Relaxed point defects in AlSc2Cu3O6 (P-3m1)

Each is one defect in a periodic cell, named by the atoms that it adds and removes. Nearby atoms may have rearranged, and its site needn't be the most stable one. Unless it was free, the lattice is the bulk crystal's, which may come from another functional.

Cu in place of one Al atom (Al18Cu58O114Sc38, charge -1, atomic moments summing to 1 μB), relaxed in r2SCAN:
228
Lattice="10.8239 8.0347 0 -1.5463 13.3911 0 3.0925 0 17.0779" pbc="T T T"
Cu 0.001 0.001 0.001
Al 1.529 2.7 0.021
Al 6.176 10.723 0.007
Al 9.261 10.748 0.003
Al 1.553 13.365 0.022
Al 4.639 13.39 0.006
Al 7.722 13.402 0.005
Al 3.087 16.067 0.011
Al 6.18 16.066 0.002
Al 9.277 16.056 0.007
O -0.024 2.042 0.924
O 1.564 4.502 0.891
O 4.648 4.472 0.895
O 0.007 7.123 0.9
O 3.1 7.139 0.892
O 6.173 7.145 0.883
O 9.199 7.096 0.859
O 1.572 9.778 0.888
O 4.627 9.823 0.898
O 7.667 9.859 0.925
O 0.193 12.352 0.918
O 3.126 12.491 0.894
O 6.169 12.514 0.905
O 9.257 12.542 0.889
O 1.576 15.195 0.922
O 4.642 15.181 0.901
O 7.719 15.163 0.903
O 6.179 17.844 0.886
O 9.276 17.776 0.927
Cu 1.548 4.478 2.739
Cu 4.647 4.47 2.74
Cu 0.007 7.131 2.743
Cu 3.093 7.136 2.738
Cu 6.187 7.148 2.729
Cu 9.253 7.133 2.698
Cu 1.549 9.808 2.737
Cu 4.635 9.828 2.742
Cu 10.812 9.943 2.74
Cu 0.081 12.423 2.737
Cu 3.107 12.491 2.742
Cu 6.176 12.508 2.748
Cu 9.274 12.518 2.738
Cu 4.647 15.178 2.746
Cu 7.722 15.171 2.747
Cu 6.183 17.849 2.733
Cu 7.692 9.845 2.756
Cu 1.566 15.192 2.755
Cu 9.276 17.809 2.758
O 9.283 7.147 4.538
O 3.096 1.787 4.582
O 1.549 4.465 4.573
O 4.641 4.464 4.57
O 3.093 7.141 4.569
O 6.184 7.149 4.561
O 1.544 9.819 4.571
O 4.641 9.822 4.573
O 7.728 9.825 4.581
O 10.829 9.821 4.568
O 0.001 12.501 4.566
O 3.095 12.501 4.575
O 6.187 12.5 4.578
O 9.275 12.5 4.572
O 4.639 15.176 4.577
O 7.729 15.18 4.577
O 10.826 15.18 4.574
O 6.189 17.849 4.566
O 9.277 17.85 4.583
Sc 1.548 0.893 5.637
Sc 3.095 3.571 5.643
Sc 1.547 6.251 5.639
Sc 4.643 6.251 5.634
Sc 7.734 6.252 5.615
Sc 0.001 8.928 5.647
Sc 3.094 8.927 5.635
Sc 6.186 8.927 5.645
Sc 9.279 8.929 5.626
Sc 1.546 11.607 5.636
Sc 4.641 11.606 5.641
Sc 7.733 11.607 5.647
Sc 10.824 11.607 5.636
Sc 3.092 14.285 5.648
Sc 6.186 14.284 5.645
Sc 9.279 14.287 5.637
Sc 4.64 16.965 5.64
Sc 9.278 19.642 5.626
Sc 7.732 16.962 5.651
O 1.545 2.68 6.711
O 4.642 2.682 6.717
O 3.096 5.359 6.708
O 6.193 5.364 6.704
O 1.55 8.036 6.713
O 4.639 8.033 6.71
O 7.738 8.03 6.703
O 10.821 8.034 6.703
O -0.001 10.718 6.71
O 3.091 10.712 6.71
O 6.185 10.712 6.714
O 9.282 10.71 6.711
O 1.546 13.389 6.716
O 4.639 13.39 6.718
O 7.735 13.393 6.715
O 10.825 13.391 6.71
O 6.183 16.071 6.718
O 9.279 16.068 6.717
O 7.729 18.758 6.704
Cu 1.549 2.678 8.54
Cu 4.638 2.671 8.545
Cu 3.097 5.358 8.535
Cu 6.19 5.365 8.532
Cu 1.554 8.041 8.54
Cu 4.635 8.033 8.537
Cu 7.738 8.03 8.532
Cu 10.816 8.033 8.533
Cu 3.088 10.713 8.539
Cu 6.185 10.713 8.539
Cu 9.282 10.713 8.539
Cu 1.554 13.393 8.545
Cu 4.631 13.396 8.546
Cu 7.735 13.393 8.541
Cu 10.816 13.385 8.538
Cu 6.179 16.061 8.545
Cu 9.273 16.068 8.543
Cu 10.821 18.748 8.538
Cu 7.732 18.755 8.533
O 4.64 2.668 10.374
O 3.091 5.358 10.361
O 6.187 5.355 10.36
O 1.545 8.035 10.367
O 4.635 8.033 10.363
O 7.731 8.035 10.36
O 10.824 8.037 10.362
O 3.088 10.715 10.367
O 6.185 10.713 10.364
O 9.279 10.714 10.368
O 12.371 10.708 10.368
O 1.549 13.392 10.374
O 4.632 13.396 10.375
O 7.731 13.392 10.368
O 10.819 13.39 10.365
O 6.177 16.062 10.374
O 9.273 16.067 10.37
O 7.728 18.744 10.361
O 10.824 18.746 10.366
Sc 4.638 4.463 11.427
Sc 7.73 4.461 11.438
Sc 3.091 7.139 11.441
Sc 6.184 7.141 11.432
Sc 9.278 7.141 11.43
Sc 1.546 9.819 11.441
Sc 4.637 9.819 11.431
Sc 7.729 9.82 11.436
Sc 10.824 9.819 11.441
Sc 6.184 12.499 11.433
Sc 9.276 12.499 11.443
Sc 12.369 12.498 11.43
Sc 7.727 15.175 11.444
Sc 10.823 15.175 11.439
Sc 9.275 17.855 11.435
Sc 10.821 20.533 11.441
Sc 3.092 1.784 11.452
Sc 3.091 12.497 11.452
Sc 4.635 15.174 11.463
O 3.093 3.576 12.495
O 6.181 3.577 12.512
O 1.544 6.246 12.504
O 4.641 6.246 12.501
O 7.731 6.25 12.5
O 3.094 8.926 12.506
O 6.183 8.926 12.5
O 9.275 8.925 12.503
O 12.369 8.925 12.512
O 1.541 11.605 12.509
O 4.642 11.601 12.497
O 7.729 11.604 12.505
O 10.825 11.607 12.507
O 3.086 14.279 12.54
O 6.186 14.277 12.517
O 9.277 14.284 12.509
O 7.729 16.962 12.507
O 10.82 16.961 12.505
O 9.274 19.639 12.496
Cu 3.094 3.618 14.319
Cu 6.187 3.577 14.345
Cu 7.723 6.248 14.332
Cu 10.804 6.235 14.322
Cu 4.648 6.255 14.331
Cu 3.095 8.908 14.34
Cu 6.194 8.918 14.33
Cu 9.263 8.934 14.336
Cu 12.289 9.003 14.341
Cu 1.558 11.483 14.337
Cu 4.678 11.581 14.322
Cu 7.735 11.598 14.335
Cu 10.821 11.618 14.341
Cu 6.184 14.278 14.349
Cu 9.276 14.29 14.34
Cu 12.363 14.295 14.335
Cu 10.823 16.948 14.339
Cu 7.723 16.956 14.338
Cu 3.117 14.293 14.38
O 3.094 3.65 16.151
O 6.192 3.583 16.192
O 7.728 6.245 16.177
O 10.794 6.231 16.156
O 4.651 6.263 16.175
O 3.113 8.884 16.189
O 6.201 8.912 16.173
O 9.244 8.935 16.184
O 12.176 9.074 16.159
O 4.703 11.567 16.153
O 7.743 11.603 16.18
O 10.798 11.648 16.19
O 3.172 14.331 16.219
O 6.197 14.281 16.195
O 9.27 14.287 16.186
O 12.363 14.303 16.178
O 10.806 16.925 16.187
O 7.722 16.954 16.183
O 12.394 19.384 16.154
Al 3.093 5.37 17.071
Al 6.19 5.36 17.076
Al 9.283 5.359 17.067
Al 4.647 8.024 17.073
Al 7.731 8.036 17.072
Al 10.818 8.061 17.056
Al 3.108 10.678 17.075
Al 6.194 10.703 17.071
Al 10.842 18.726 17.057
